Relaxed point defects in YSb3Se6 (P21/m)

Each is one defect in a periodic cell, named by the atoms that it adds and removes. Nearby atoms may have rearranged, and its site needn't be the most stable one. Unless it was free, the lattice is the bulk crystal's, which may come from another functional.

One Y vacancy (Sb18Se36Y5, charge -3), relaxed in HSE06:
59
Lattice="11.8328 0 0.3566 0 11.8979 0 -2.7823 0 11.7378" pbc="T T T"
Y 2.146 4.899 0.396
Y 2.139 8.998 0.393
Se 4.304 6.938 0.647
Se 4.492 3.053 0.733
Se 4.495 10.818 0.74
Se 10.996 0.996 1.621
Se 11.127 4.926 1.58
Se 11.122 8.956 1.584
Sb 6.474 0.998 2.02
Sb 6.502 4.96 2.032
Sb 6.502 8.931 2.03
Se 8.158 2.986 2.626
Se 1.923 6.948 2.559
Se 8.238 6.94 2.633
Se 8.156 10.9 2.628
Se 1.978 3.023 2.695
Se 1.975 10.86 2.698
Sb -0.468 2.962 3.398
Sb -0.468 10.891 3.408
Sb -0.491 6.924 3.479
Sb 2.779 0.993 4.957
Sb 2.761 4.95 4.992
Sb 2.757 8.932 4.994
Se 0.162 0.986 5.254
Se 6.099 1.005 5.299
Se 6.056 4.935 5.289
Se 0.126 4.992 5.307
Se 0.122 8.876 5.309
Se 6.051 8.971 5.282
Se 2.943 2.984 6.722
Se 2.937 10.9 6.724
Se 2.954 6.939 6.8
Se 8.873 6.961 6.768
Se 8.894 2.976 6.865
Se 8.889 10.934 6.862
Sb 6.268 2.992 7.043
Sb 6.307 6.953 7.03
Sb 6.262 10.911 7.036
Sb 9.526 4.916 8.727
Sb 9.518 8.999 8.717
Sb 9.626 1.009 8.855
Se 1.026 0.994 9.271
Se 0.826 4.933 9.431
Se 0.823 8.955 9.431
Se 7.13 0.996 9.529
Se 7.067 4.995 9.478
Se 7.064 8.899 9.48
Sb 2.457 6.944 9.967
Sb 2.545 2.973 10.062
Sb 2.542 10.911 10.065
Se -2.105 3.041 10.423
Se -2.102 10.868 10.428
Se -2.036 6.946 10.534
Se 4.674 1 11.376
Se 4.745 5.002 11.413
Se 4.743 8.894 11.412
Y 6.92 2.969 11.717
Y 6.939 6.944 11.739
Y 6.92 10.917 11.719

One interstitial Se atom (Sb18Se37Y6), loosely relaxed in r2SCAN+rVV10:
61
Lattice="11.8328 0 0.3566 0 11.8979 0 -2.7823 0 11.7378" pbc="T T T"
Y 2.149 1.009 0.387
Y 2.136 4.974 0.401
Y 2.141 8.931 0.381
Se 4.358 2.979 0.693
Se 4.352 6.943 0.674
Se 4.385 10.888 0.672
Se 11.122 1.001 1.559
Se 11.109 4.978 1.576
Se 11.084 8.926 1.587
Sb 6.475 8.938 1.734
Sb 6.548 0.976 2.096
Sb 6.54 4.955 2.111
Se 8.221 10.863 2.529
Se 1.975 2.977 2.618
Se 1.924 6.973 2.643
Se 8.168 6.975 2.641
Se 1.919 10.869 2.632
Se 8.227 2.971 2.715
Sb -0.601 6.886 3.4
Sb -0.585 10.929 3.441
Sb -0.459 2.939 3.543
Se 4.923 9.914 3.961
Sb 2.837 4.965 5.036
Sb 2.442 8.924 5.031
Sb 2.935 0.94 5.085
Se 0.195 0.967 5.333
Se 0.153 4.957 5.333
Se 6.065 4.995 5.321
Se -0.256 8.925 5.309
Se 6.053 1.021 5.38
Se 6.596 9.014 5.391
Se 3.001 2.971 6.817
Se 8.899 3.028 6.766
Se 3.005 6.943 6.792
Se 8.854 6.978 6.765
Se 8.936 11.026 6.82
Se 2.952 10.874 6.856
Sb 6.201 3.02 7.088
Sb 6.225 6.893 7.186
Sb 6.319 10.997 7.275
Sb 9.633 1.106 8.608
Sb 9.591 4.99 8.634
Sb 9.726 8.978 8.571
Se 0.853 1.026 9.43
Se 0.834 4.951 9.421
Se 0.91 8.929 9.394
Se 7.275 8.958 9.418
Se 7.164 1.047 9.482
Se 7.119 4.994 9.484
Sb 2.553 2.988 10.016
Sb 2.561 6.92 9.969
Sb 2.578 10.931 9.962
Se -2.052 3.033 10.493
Se -2.012 6.975 10.466
Se -1.972 10.924 10.462
Se 4.797 8.95 11.029
Se 4.722 1.022 11.401
Se 4.715 4.975 11.424
Y 6.971 10.918 11.648
Y 6.918 2.997 11.746
Y 6.936 6.97 11.681

One interstitial Se atom (Sb18Se37Y6, charge +2), relaxed in r2SCAN+rVV10:
61
Lattice="11.8328 0 0.3566 0 11.8979 0 -2.7823 0 11.7378" pbc="T T T"
Y 2.095 0.96 0.384
Y 2.118 4.921 0.404
Y 2.125 8.894 0.399
Se 4.382 2.883 0.693
Se 4.351 6.899 0.692
Se 4.379 10.909 0.692
Se 11.071 0.956 1.607
Se 11.086 4.905 1.618
Se 11.095 8.9 1.617
Sb 6.576 0.956 1.729
Sb 6.476 4.936 2.05
Sb 6.487 8.876 2.051
Se 8.141 2.89 2.598
Se 1.949 6.906 2.642
Se 8.16 10.919 2.579
Se 1.908 2.886 2.694
Se 8.181 6.899 2.687
Se 1.897 10.919 2.666
Sb -0.602 3.004 3.425
Sb -0.608 10.796 3.415
Sb -0.484 6.907 3.592
Se 4.803 0.861 3.816
Sb 2.856 4.925 4.995
Sb 2.86 8.916 5.01
Sb 2.363 0.959 5.173
Se 6.067 4.933 5.303
Se 0.171 8.909 5.35
Se 6.064 8.91 5.302
Se 6.534 0.967 5.365
Se 0.171 4.905 5.35
Se -0.202 0.949 5.451
Se 3.047 2.914 6.788
Se 8.889 2.985 6.775
Se 3.003 6.911 6.788
Se 8.894 6.918 6.751
Se 8.903 10.839 6.78
Se 3.046 10.893 6.817
Sb 6.182 6.925 7.048
Sb 6.259 3.079 7.189
Sb 6.271 10.765 7.192
Sb 9.658 0.979 8.585
Sb 9.593 4.998 8.605
Sb 9.596 8.859 8.609
Se 0.826 0.96 9.388
Se 7.179 0.953 9.45
Se 0.819 4.937 9.43
Se 0.82 8.873 9.433
Se 7.12 4.929 9.454
Se 7.123 8.886 9.455
Sb 2.5 2.958 9.964
Sb 2.551 6.902 10.008
Sb 2.493 10.852 9.959
Se -2.003 2.947 10.464
Se -2.09 6.906 10.52
Se -1.998 10.869 10.465
Se 4.831 0.968 11.108
Se 4.698 4.925 11.387
Se 4.699 8.896 11.382
Y 6.979 2.941 11.672
Y 6.983 10.866 11.671
Y 6.868 6.904 11.75

One interstitial Se atom (Sb18Se37Y6, charge -1, atomic moments summing to 0.6 μB), relaxed in r2SCAN+rVV10:
61
Lattice="11.8328 0 0.3566 0 11.8979 0 -2.7823 0 11.7378" pbc="T T T"
Y 2.134 1 0.375
Y 2.141 4.961 0.386
Y 2.124 8.924 0.366
Se 4.396 10.888 0.591
Se 4.359 2.968 0.67
Se 4.349 6.943 0.652
Se 11.103 0.99 1.601
Se 11.121 4.974 1.607
Se 11.064 8.917 1.608
Sb 6.445 8.948 1.904
Sb 6.503 0.96 2.082
Sb 6.556 4.949 2.116
Se 1.993 2.968 2.606
Se 1.947 6.959 2.611
Se 1.831 10.865 2.632
Se 8.198 10.878 2.566
Se 8.223 2.964 2.716
Se 8.2 6.942 2.666
Sb -0.545 6.903 3.444
Sb -0.624 10.938 3.526
Sb -0.43 2.924 3.568
Se 4.785 10.57 3.715
Sb 2.669 8.986 4.901
Sb 3.081 0.892 4.978
Sb 2.887 4.965 5.07
Se 0.233 0.958 5.329
Se 6.082 4.984 5.334
Se -0.031 8.937 5.335
Se 6.057 1.063 5.424
Se 0.19 4.954 5.352
Se 6.302 8.934 5.409
Se 3.043 2.968 6.808
Se 8.868 3.008 6.78
Se 8.875 6.915 6.788
Se 3.05 6.958 6.79
Se 2.967 10.88 6.795
Se 8.879 10.976 6.795
Sb 6.148 3.051 7.157
Sb 6.179 6.923 7.168
Sb 6.234 10.911 7.206
Sb 9.597 1.051 8.585
Sb 9.591 4.96 8.6
Sb 9.649 8.926 8.56
Se 0.865 1.023 9.382
Se 0.859 4.955 9.401
Se 0.896 8.918 9.352
Se 7.149 1.02 9.503
Se 7.163 4.966 9.549
Se 7.204 8.937 9.457
Sb 2.575 10.926 9.903
Sb 2.566 2.985 9.99
Sb 2.568 6.932 9.96
Se -2.013 2.986 10.514
Se -2 6.968 10.472
Se -1.985 10.912 10.472
Se 4.759 8.939 11.222
Se 4.727 1.011 11.389
Se 4.725 4.96 11.424
Y 6.949 6.949 11.717
Y 6.966 10.911 11.684
Y 6.945 2.981 11.754

One interstitial Se atom (Sb18Se37Y6, charge +1, atomic moments summing to 0.7 μB), relaxed in r2SCAN+rVV10:
61
Lattice="11.8328 0 0.3566 0 11.8979 0 -2.7823 0 11.7378" pbc="T T T"
Y 2.108 0.961 0.385
Y 2.123 4.921 0.404
Y 2.125 8.899 0.398
Se 4.363 2.909 0.692
Se 4.348 6.903 0.689
Se 4.36 10.895 0.689
Se 11.068 0.96 1.597
Se 11.09 4.913 1.594
Se 11.1 8.894 1.59
Sb 6.539 0.959 1.701
Sb 6.489 4.933 2.07
Sb 6.495 8.897 2.069
Se 8.146 2.895 2.596
Se 1.952 6.911 2.634
Se 8.168 10.921 2.567
Se 1.9 2.897 2.672
Se 8.185 6.91 2.693
Se 1.894 10.918 2.653
Sb -0.614 2.995 3.415
Sb -0.616 10.807 3.406
Sb -0.483 6.906 3.568
Se 4.849 0.741 3.898
Sb 2.848 4.913 5.011
Sb 2.862 8.927 5.026
Sb 2.335 0.965 5.149
Se 0.159 4.909 5.348
Se 6.063 4.92 5.313
Se 0.165 8.907 5.341
Se 6.062 8.923 5.318
Se -0.298 0.95 5.366
Se 6.61 0.962 5.404
Se 3.016 2.931 6.804
Se 8.889 2.999 6.791
Se 2.996 6.912 6.789
Se 8.891 6.915 6.759
Se 8.91 10.824 6.801
Se 3.006 10.89 6.834
Sb 6.183 6.923 7.046
Sb 6.26 3.058 7.208
Sb 6.282 10.788 7.22
Sb 9.695 0.981 8.581
Sb 9.592 4.99 8.622
Sb 9.603 8.853 8.62
Se 0.859 0.964 9.389
Se 7.233 0.956 9.432
Se 0.817 4.947 9.425
Se 0.822 8.869 9.429
Se 7.12 4.943 9.473
Se 7.13 8.87 9.472
Sb 2.518 2.97 9.971
Sb 2.544 6.903 10.006
Sb 2.514 10.849 9.963
Se -2.006 2.943 10.466
Se -2.074 6.905 10.521
Se -2 10.877 10.466
Se 4.818 0.969 11.033
Se 4.694 4.931 11.398
Se 4.697 8.894 11.392
Y 6.957 2.939 11.662
Y 6.883 6.905 11.75
Y 6.964 10.873 11.658

One interstitial Se atom (Sb18Se37Y6, charge +2), loosely relaxed in HSE06:
61
Lattice="11.8328 0 0.3566 0 11.8979 0 -2.7823 0 11.7378" pbc="T T T"
Y 2.098 0.959 0.383
Y 2.116 4.915 0.401
Y 2.125 8.902 0.396
Se 4.387 2.887 0.695
Se 4.349 6.898 0.694
Se 4.386 10.907 0.698
Se 11.09 0.954 1.605
Se 11.098 4.891 1.609
Se 11.109 8.913 1.606
Sb 6.626 0.961 1.773
Sb 6.513 4.939 2.024
Sb 6.521 8.873 2.026
Se 8.166 2.91 2.594
Se 1.949 6.906 2.616
Se 8.17 10.904 2.588
Se 1.919 2.888 2.667
Se 8.192 6.902 2.662
Se 1.914 10.922 2.652
Sb -0.559 2.996 3.375
Sb -0.562 10.796 3.369
Sb -0.458 6.903 3.544
Se 4.785 0.93 3.787
Sb 2.828 4.927 5
Sb 2.831 8.895 5.01
Sb 2.397 0.953 5.195
Se 0.18 4.913 5.28
Se 6.084 4.946 5.326
Se 0.18 8.894 5.281
Se 6.082 8.888 5.326
Se -0.137 0.947 5.392
Se 6.461 0.963 5.367
Se 3.018 2.927 6.769
Se 8.883 2.976 6.816
Se 2.986 6.906 6.759
Se 8.875 6.92 6.812
Se 3.011 10.873 6.785
Se 8.892 10.856 6.818
Sb 6.204 6.919 7.051
Sb 6.285 3.105 7.17
Sb 6.293 10.731 7.173
Sb 9.613 0.986 8.628
Sb 9.564 4.996 8.643
Sb 9.566 8.87 8.642
Se 0.82 0.956 9.417
Se 7.164 0.953 9.462
Se 0.812 4.93 9.46
Se 7.118 4.918 9.465
Se 0.814 8.875 9.459
Se 7.12 8.897 9.465
Sb 2.466 2.948 9.997
Sb 2.51 6.899 10.031
Sb 2.464 10.856 9.996
Se -2.02 2.94 10.468
Se -2.112 6.906 10.519
Se -2.015 10.875 10.468
Se 4.806 0.965 11.157
Se 4.705 4.926 11.385
Se 4.708 8.893 11.384
Y 6.977 2.926 11.675
Y 6.981 10.879 11.674
Y 6.867 6.903 11.75

One interstitial Se atom (Sb18Se37Y6, charge +1, atomic moments summing to 0.7 μB), relaxed in HSE06:
61
Lattice="11.8328 0 0.3566 0 11.8979 0 -2.7823 0 11.7378" pbc="T T T"
Y 2.107 0.961 0.386
Y 2.116 4.918 0.403
Y 2.121 8.904 0.395
Se 4.364 2.909 0.693
Se 4.343 6.903 0.688
Se 4.36 10.891 0.69
Se 11.083 0.959 1.594
Se 11.095 4.9 1.581
Se 11.108 8.906 1.577
Sb 6.575 0.96 1.716
Sb 6.529 4.936 2.04
Sb 6.538 8.895 2.039
Se 1.908 2.896 2.65
Se 8.16 2.903 2.578
Se 1.952 6.912 2.606
Se 1.904 10.917 2.631
Se 8.181 10.915 2.558
Se 8.199 6.91 2.665
Sb -0.576 2.981 3.372
Sb -0.575 10.813 3.367
Sb -0.456 6.903 3.516
Se 4.866 0.787 3.914
Sb 2.816 4.916 5.02
Sb 2.83 8.92 5.039
Sb 2.342 0.957 5.151
Se -0.265 0.951 5.326
Se 0.165 4.917 5.277
Se 6.076 4.934 5.339
Se 0.171 8.894 5.272
Se 6.075 8.91 5.344
Se 6.59 0.959 5.426
Se 2.985 2.932 6.774
Se 8.887 2.992 6.835
Se 2.979 6.91 6.764
Se 8.874 6.918 6.821
Se 8.909 10.833 6.847
Se 2.965 10.881 6.808
Sb 6.206 6.923 7.049
Sb 6.288 3.08 7.19
Sb 6.313 10.763 7.205
Sb 9.661 0.987 8.63
Sb 9.566 4.992 8.659
Sb 9.574 8.861 8.658
Se 0.853 0.962 9.419
Se 7.221 0.955 9.446
Se 0.811 4.939 9.455
Se 7.12 4.934 9.484
Se 0.814 8.873 9.454
Se 7.13 8.879 9.485
Sb 2.484 2.962 10.002
Sb 2.502 6.902 10.027
Sb 2.481 10.85 9.996
Se -2.021 2.936 10.467
Se -2.093 6.903 10.521
Se -2.016 10.885 10.466
Se 4.807 0.969 11.067
Se 4.701 4.934 11.391
Se 4.703 8.888 11.384
Y 6.956 2.928 11.664
Y 6.886 6.904 11.75
Y 6.961 10.881 11.661

One interstitial Se atom (Sb18Se37Y6), loosely relaxed in HSE06:
61
Lattice="11.8328 0 0.3566 0 11.8979 0 -2.7823 0 11.7378" pbc="T T T"
Y 2.141 1.009 0.386
Y 2.132 4.98 0.397
Y 2.138 8.931 0.383
Se 4.353 2.98 0.689
Se 4.354 6.943 0.676
Se 4.382 10.887 0.68
Se 11.128 0.997 1.548
Se 11.119 4.988 1.563
Se 11.097 8.926 1.587
Sb 6.509 8.945 1.732
Sb 6.585 0.976 2.065
Sb 6.582 4.959 2.078
Se 8.222 10.859 2.524
Se 1.977 2.978 2.591
Se 1.922 6.977 2.621
Se 8.179 6.979 2.608
Se 1.932 10.865 2.619
Se 8.238 2.969 2.684
Sb -0.566 6.89 3.359
Sb -0.544 10.911 3.41
Sb -0.428 2.934 3.49
Se 4.951 9.879 4
Sb 2.811 4.965 5.042
Sb 2.434 8.939 5.041
Sb 2.9 0.936 5.094
Se 0.205 0.977 5.265
Se 0.163 4.947 5.266
Se 6.085 4.981 5.35
Se -0.254 8.925 5.268
Se 6.062 1.017 5.403
Se 6.61 9.038 5.411
Se 2.982 2.971 6.787
Se 8.884 3.023 6.824
Se 2.98 6.943 6.761
Se 8.859 6.984 6.817
Se 2.905 10.882 6.837
Se 8.941 11.024 6.869
Sb 6.221 3.009 7.086
Sb 6.256 6.883 7.164
Sb 6.352 11.017 7.258
Sb 9.606 1.109 8.65
Sb 9.695 8.98 8.619
Sb 9.563 4.993 8.669
Se 0.827 4.955 9.443
Se 0.9 8.928 9.419
Se 7.265 8.963 9.441
Se 0.843 1.017 9.456
Se 7.168 1.041 9.5
Se 7.119 4.998 9.496
Sb 2.51 2.986 10.03
Sb 2.523 6.921 9.999
Sb 2.535 10.926 9.993
Se -2.066 3.04 10.494
Se -2.024 6.981 10.464
Se -1.985 10.919 10.466
Se 4.795 8.95 11.056
Se 4.723 1.024 11.391
Se 4.718 4.97 11.413
Y 6.923 2.997 11.748
Y 6.938 6.975 11.68
Y 6.971 10.913 11.657

One interstitial Se atom (Sb18Se37Y6, charge -1, atomic moments summing to 0.7 μB), relaxed in HSE06:
61
Lattice="11.8328 0 0.3566 0 11.8979 0 -2.7823 0 11.7378" pbc="T T T"
Y 2.125 0.998 0.376
Y 2.137 4.965 0.381
Y 2.119 8.924 0.366
Se 4.392 10.882 0.613
Se 4.355 2.967 0.668
Se 4.351 6.947 0.652
Se 11.111 0.985 1.594
Se 11.134 4.98 1.591
Se 11.08 8.916 1.606
Sb 6.487 8.96 1.902
Sb 6.548 0.96 2.057
Sb 6.598 4.953 2.088
Se 1.995 2.968 2.579
Se 1.95 6.965 2.589
Se 8.207 6.951 2.638
Se 1.854 10.862 2.621
Se 8.211 10.88 2.564
Se 8.231 2.96 2.689
Sb -0.509 6.901 3.397
Sb -0.397 2.916 3.522
Sb -0.576 10.929 3.498
Se 4.787 10.589 3.718
Sb 2.678 9.005 4.916
Sb 3.067 0.886 4.995
Sb 2.871 4.962 5.077
Se 0.254 0.965 5.265
Se 0.21 4.946 5.283
Se -0.012 8.936 5.278
Se 6.041 1.052 5.436
Se 6.111 4.98 5.361
Se 6.273 8.944 5.421
Se 3.029 2.966 6.779
Se 8.847 3.004 6.838
Se 8.868 6.922 6.843
Se 3.032 6.954 6.759
Se 2.937 10.888 6.784
Se 8.876 10.971 6.836
Sb 6.166 3.042 7.141
Sb 6.204 6.924 7.147
Sb 6.261 10.915 7.183
Sb 9.558 1.05 8.627
Sb 9.557 4.964 8.638
Sb 9.618 8.926 8.608
Se 0.852 1.017 9.408
Se 0.85 4.955 9.424
Se 0.886 8.917 9.378
Se 7.143 1.014 9.523
Se 7.195 8.941 9.476
Se 7.158 4.967 9.566
Sb 2.526 10.922 9.942
Sb 2.524 2.981 10.011
Sb 2.53 6.931 9.984
Se -2.026 2.983 10.516
Se -2.014 6.975 10.469
Se -1.998 10.909 10.476
Se 4.757 8.939 11.245
Se 4.727 1.01 11.389
Se 4.726 4.957 11.417
Y 6.951 6.951 11.72
Y 6.968 10.908 11.693
Y 6.952 2.977 11.758

One interstitial Se atom (Sb18Se37Y6, charge -2), relaxed in HSE06:
61
Lattice="11.8328 0 0.3566 0 11.8979 0 -2.7823 0 11.7378" pbc="T T T"
Y 2.141 0.988 0.392
Y 2.155 4.961 0.4
Y 2.146 8.935 0.39
Se 4.394 2.963 0.719
Se 4.396 6.946 0.718
Se 4.421 10.9 0.689
Se 11.139 0.987 1.628
Se 11.171 4.957 1.626
Se 11.142 8.922 1.625
Sb 6.608 0.989 2.048
Sb 6.6 8.936 2.043
Sb 6.658 4.961 2.094
Se 2.019 2.974 2.611
Se 2.023 6.945 2.609
Se 1.933 10.91 2.614
Se 8.293 10.908 2.592
Se 8.308 2.987 2.665
Se 8.304 6.94 2.661
Sb -0.394 2.934 3.504
Sb -0.394 6.959 3.489
Sb -0.453 10.901 3.591
Se 5 10.9 3.949
Sb 3.065 0.964 4.977
Sb 3.043 8.934 5.008
Sb 2.882 4.949 5.187
Se 0.244 0.979 5.304
Se 5.981 1.531 5.328
Se 0.204 4.951 5.309
Se 0.24 8.925 5.306
Se 5.984 8.39 5.355
Se 6.035 4.969 5.526
Sb 6.011 10.904 6.367
Se 8.852 10.91 6.645
Se 2.938 10.91 6.786
Se 2.929 2.979 6.885
Se 8.785 3.033 6.891
Se 2.932 6.918 6.892
Se 8.784 6.886 6.895
Sb 6.107 3.095 7.31
Sb 6.11 6.825 7.336
Sb 9.495 0.963 8.499
Sb 9.502 8.966 8.499
Sb 9.639 4.964 8.685
Se 0.9 0.987 9.449
Se 0.901 8.93 9.446
Se 7.141 0.948 9.501
Se 0.9 4.959 9.49
Se 7.146 8.961 9.499
Se 7.272 4.951 9.665
Sb 2.571 10.905 10.028
Sb 2.562 2.964 10.06
Sb 2.563 6.949 10.061
Se -1.937 2.943 10.481
Se -1.938 6.974 10.481
Se -1.948 10.908 10.481
Se 4.785 1.004 11.379
Se 4.781 4.963 11.429
Se 4.788 8.919 11.378
Y 7.042 2.937 11.745
Y 7.046 6.96 11.745
Y 7.036 10.9 11.697

One Sb vacancy (Sb17Se36Y6, charge -1), loosely relaxed in r2SCAN+rVV10:
59
Lattice="11.8328 0 0.3566 0 11.8979 0 -2.7823 0 11.7378" pbc="T T T"
Se 7.562 1.352 0.229
Y 2.161 0.986 0.4
Y 2.14 4.958 0.356
Y 2.197 8.952 0.389
Se 4.307 2.993 0.711
Se 4.349 6.937 0.662
Se 4.343 10.951 0.739
Se 11.165 1.006 1.62
Se 11.117 4.973 1.587
Se 11.18 8.915 1.604
Sb 6.503 4.865 1.939
Sb 6.684 8.966 2.205
Se 7.93 2.533 2.272
Se 1.899 2.991 2.629
Se 8.249 6.801 2.647
Se 1.97 6.932 2.622
Se 1.963 10.896 2.647
Se 8.3 10.804 2.776
Sb -0.567 10.845 3.428
Sb -0.564 2.918 3.496
Sb -0.516 6.916 3.457
Sb 2.805 0.988 4.992
Sb 2.809 4.95 5.016
Sb 2.802 8.926 4.995
Se 6.088 0.994 5.203
Se 6.085 4.936 5.238
Se 0.129 0.994 5.334
Se 0.142 4.929 5.327
Se 0.13 8.891 5.33
Se 6.028 8.918 5.289
Se 8.89 6.969 6.738
Se 2.99 2.962 6.802
Se 8.86 2.961 6.765
Se 2.989 6.934 6.792
Se 2.959 10.914 6.783
Se 8.849 10.913 6.766
Sb 6.154 2.939 7.012
Sb 6.214 6.923 7.047
Sb 6.155 10.947 7.026
Sb 9.443 0.96 8.648
Sb 9.59 4.974 8.555
Sb 9.548 8.955 8.616
Se 0.798 0.996 9.409
Se 0.919 4.969 9.361
Se 0.933 9.014 9.391
Se 6.962 0.978 9.535
Se 7.155 4.982 9.464
Se 7.103 8.942 9.504
Sb 2.517 2.959 10.048
Sb 2.598 6.973 10.018
Sb 2.538 10.987 10.091
Se -1.985 2.979 10.441
Se -1.986 6.966 10.463
Se -2.088 10.915 10.519
Se 4.705 5 11.287
Se 4.717 8.971 11.439
Y 7.039 3.017 11.66
Y 6.955 6.963 11.695
Y 6.877 10.934 11.855

One Sb vacancy (Sb17Se36Y6, charge -2, atomic moments summing to 0.7 μB), relaxed in r2SCAN+rVV10:
59
Lattice="11.8328 0 0.3566 0 11.8979 0 -2.7823 0 11.7378" pbc="T T T"
Y 2.044 0.995 0.319
Y 2.039 4.953 0.396
Y 2.036 8.939 0.392
Se 4.335 2.943 0.694
Se 4.321 6.938 0.716
Se 4.329 10.926 0.693
Se 11.044 0.996 1.605
Se 11.031 4.96 1.674
Se 11.03 8.925 1.673
Sb 6.507 0.994 2.033
Sb 6.512 4.956 2.065
Sb 6.509 8.931 2.062
Se 1.925 2.966 2.632
Se 8.192 2.966 2.648
Se 1.919 10.925 2.637
Se 8.193 10.915 2.644
Se 1.918 6.946 2.663
Se 8.194 6.944 2.655
Sb -0.54 6.944 3.532
Sb -0.511 2.975 3.568
Sb -0.515 10.914 3.578
Sb 2.855 0.991 5.045
Sb 2.872 4.948 5.044
Sb 2.872 8.933 5.039
Se 6.008 4.95 5.246
Se 6.004 8.938 5.239
Se 6.096 0.997 5.301
Se 0.178 0.995 5.392
Se 0.16 4.951 5.367
Se 0.158 8.935 5.37
Se 8.91 6.937 6.725
Se 8.97 2.912 6.814
Se 2.985 2.967 6.825
Se 2.957 6.94 6.814
Se 2.988 10.911 6.821
Se 8.971 10.941 6.784
Sb 6.27 6.947 6.971
Sb 6.399 2.936 7.122
Sb 6.403 10.951 7.112
Sb 9.573 4.825 8.535
Sb 9.573 9.048 8.528
Se 0.747 0.993 9.377
Se 0.839 4.968 9.435
Se 0.84 8.915 9.431
Se 7.005 0.988 9.464
Se 7.138 4.951 9.472
Se 7.14 8.923 9.469
Sb 2.477 2.944 9.983
Sb 2.471 10.935 9.983
Sb 2.546 6.939 10.056
Se -2 3.001 10.483
Se -2.007 6.941 10.541
Se -2.002 10.887 10.481
Se 4.791 0.997 11.326
Se 4.726 4.964 11.383
Se 4.724 8.929 11.379
Y 6.977 2.97 11.674
Y 6.97 6.944 11.71
Y 6.978 10.91 11.673

One Sb vacancy (Sb17Se36Y6, charge -1), relaxed in HSE06:
59
Lattice="11.8328 0 0.3566 0 11.8979 0 -2.7823 0 11.7378" pbc="T T T"
Y 2.123 1.011 0.377
Y 2.074 4.978 0.392
Y 2.203 8.965 0.372
Se 4.37 2.987 0.622
Se 4.399 10.922 0.644
Se 4.366 6.945 0.673
Se 11.106 0.992 1.571
Se 11.039 4.982 1.645
Se 11.159 9.028 1.628
Sb 6.549 1.028 2.07
Sb 6.55 4.968 2.078
Sb 6.533 8.966 2.061
Se 1.977 3.009 2.56
Se 1.952 6.948 2.556
Se 2.042 10.934 2.562
Se 8.213 2.995 2.693
Se 8.193 6.97 2.673
Se 8.219 10.929 2.652
Sb -0.385 10.777 3.295
Sb -0.459 6.929 3.443
Sb -0.353 2.932 3.622
Sb 2.751 4.839 4.993
Sb 2.905 8.843 5.08
Se 0.23 8.929 5.24
Se 6.003 0.968 5.313
Se 0.113 5.034 5.256
Se 6.099 8.884 5.32
Se 5.959 4.877 5.365
Se 0.562 1.572 5.723
Se 2.561 2.634 6.447
Se 8.871 2.993 6.833
Se 2.942 6.818 6.776
Se 8.827 6.926 6.818
Se 3.101 10.704 6.823
Se 8.894 10.907 6.806
Sb 5.797 10.873 7.006
Sb 6.3 2.856 7.08
Sb 6.197 6.891 7.086
Sb 9.484 8.988 8.539
Sb 9.521 0.892 8.567
Sb 9.539 4.984 8.765
Se 0.845 0.971 9.408
Se 0.834 4.984 9.401
Se 0.85 8.941 9.417
Se 7.113 1.01 9.498
Se 7.091 4.962 9.529
Se 7.095 8.918 9.523
Sb 2.481 2.975 9.941
Sb 2.504 6.954 10.002
Sb 2.552 10.903 9.971
Se -2.033 3.024 10.498
Se -2.063 6.971 10.55
Se -2.023 10.91 10.456
Se 4.715 1.034 11.411
Se 4.695 4.962 11.417
Se 4.722 8.946 11.416
Y 6.961 2.979 11.743
Y 6.899 6.921 11.716
Y 6.941 10.956 11.67

One Sb vacancy (Sb17Se36Y6, charge -3), relaxed in HSE06:
59
Lattice="11.8328 0 0.3566 0 11.8979 0 -2.7823 0 11.7378" pbc="T T T"
Y 2.09 0.999 0.401
Y 2.052 4.952 0.403
Y 2.05 8.945 0.406
Se 4.336 2.972 0.658
Se 4.332 6.937 0.683
Se 4.334 10.903 0.655
Se 11.064 0.99 1.597
Se 11.033 4.992 1.607
Se 11.027 8.885 1.607
Sb 6.518 0.996 2.043
Sb 6.525 4.946 2.03
Sb 6.528 8.946 2.031
Se 1.957 2.961 2.56
Se 1.937 6.941 2.562
Se 1.959 10.926 2.564
Se 8.192 2.975 2.651
Se 8.164 6.943 2.655
Se 8.195 10.912 2.651
Sb -0.467 6.93 3.422
Sb -0.393 2.855 3.615
Sb -0.39 11.006 3.62
Sb 2.899 4.909 5.106
Sb 2.908 8.975 5.111
Se 0.267 0.987 5.308
Se 5.992 0.994 5.29
Se 0.237 4.929 5.316
Se 6.129 4.961 5.311
Se 0.245 8.944 5.317
Se 6.138 8.926 5.313
Se 8.833 2.993 6.775
Se 3.135 3.06 6.834
Se 3.029 6.939 6.778
Se 8.898 6.941 6.798
Se 8.842 10.892 6.775
Se 3.147 10.804 6.854
Sb 5.912 2.96 7.018
Sb 5.942 10.927 7.024
Sb 6.28 6.942 7.075
Sb 9.457 0.997 8.422
Sb 9.525 4.878 8.594
Sb 9.531 9.004 8.611
Se 0.839 0.989 9.4
Se 0.833 4.948 9.44
Se 0.833 8.921 9.44
Se 7.09 0.989 9.498
Se 7.107 4.954 9.484
Se 7.107 8.92 9.484
Sb 2.512 2.973 9.976
Sb 2.487 6.935 10.022
Sb 2.511 10.899 9.973
Se -2.03 2.996 10.478
Se -1.984 6.945 10.457
Se -2.032 10.889 10.477
Se 4.73 0.996 11.408
Se 4.717 4.965 11.39
Se 4.716 8.926 11.388
Y 6.97 2.971 11.715
Y 7.003 6.936 11.691
Y 6.969 10.901 11.714
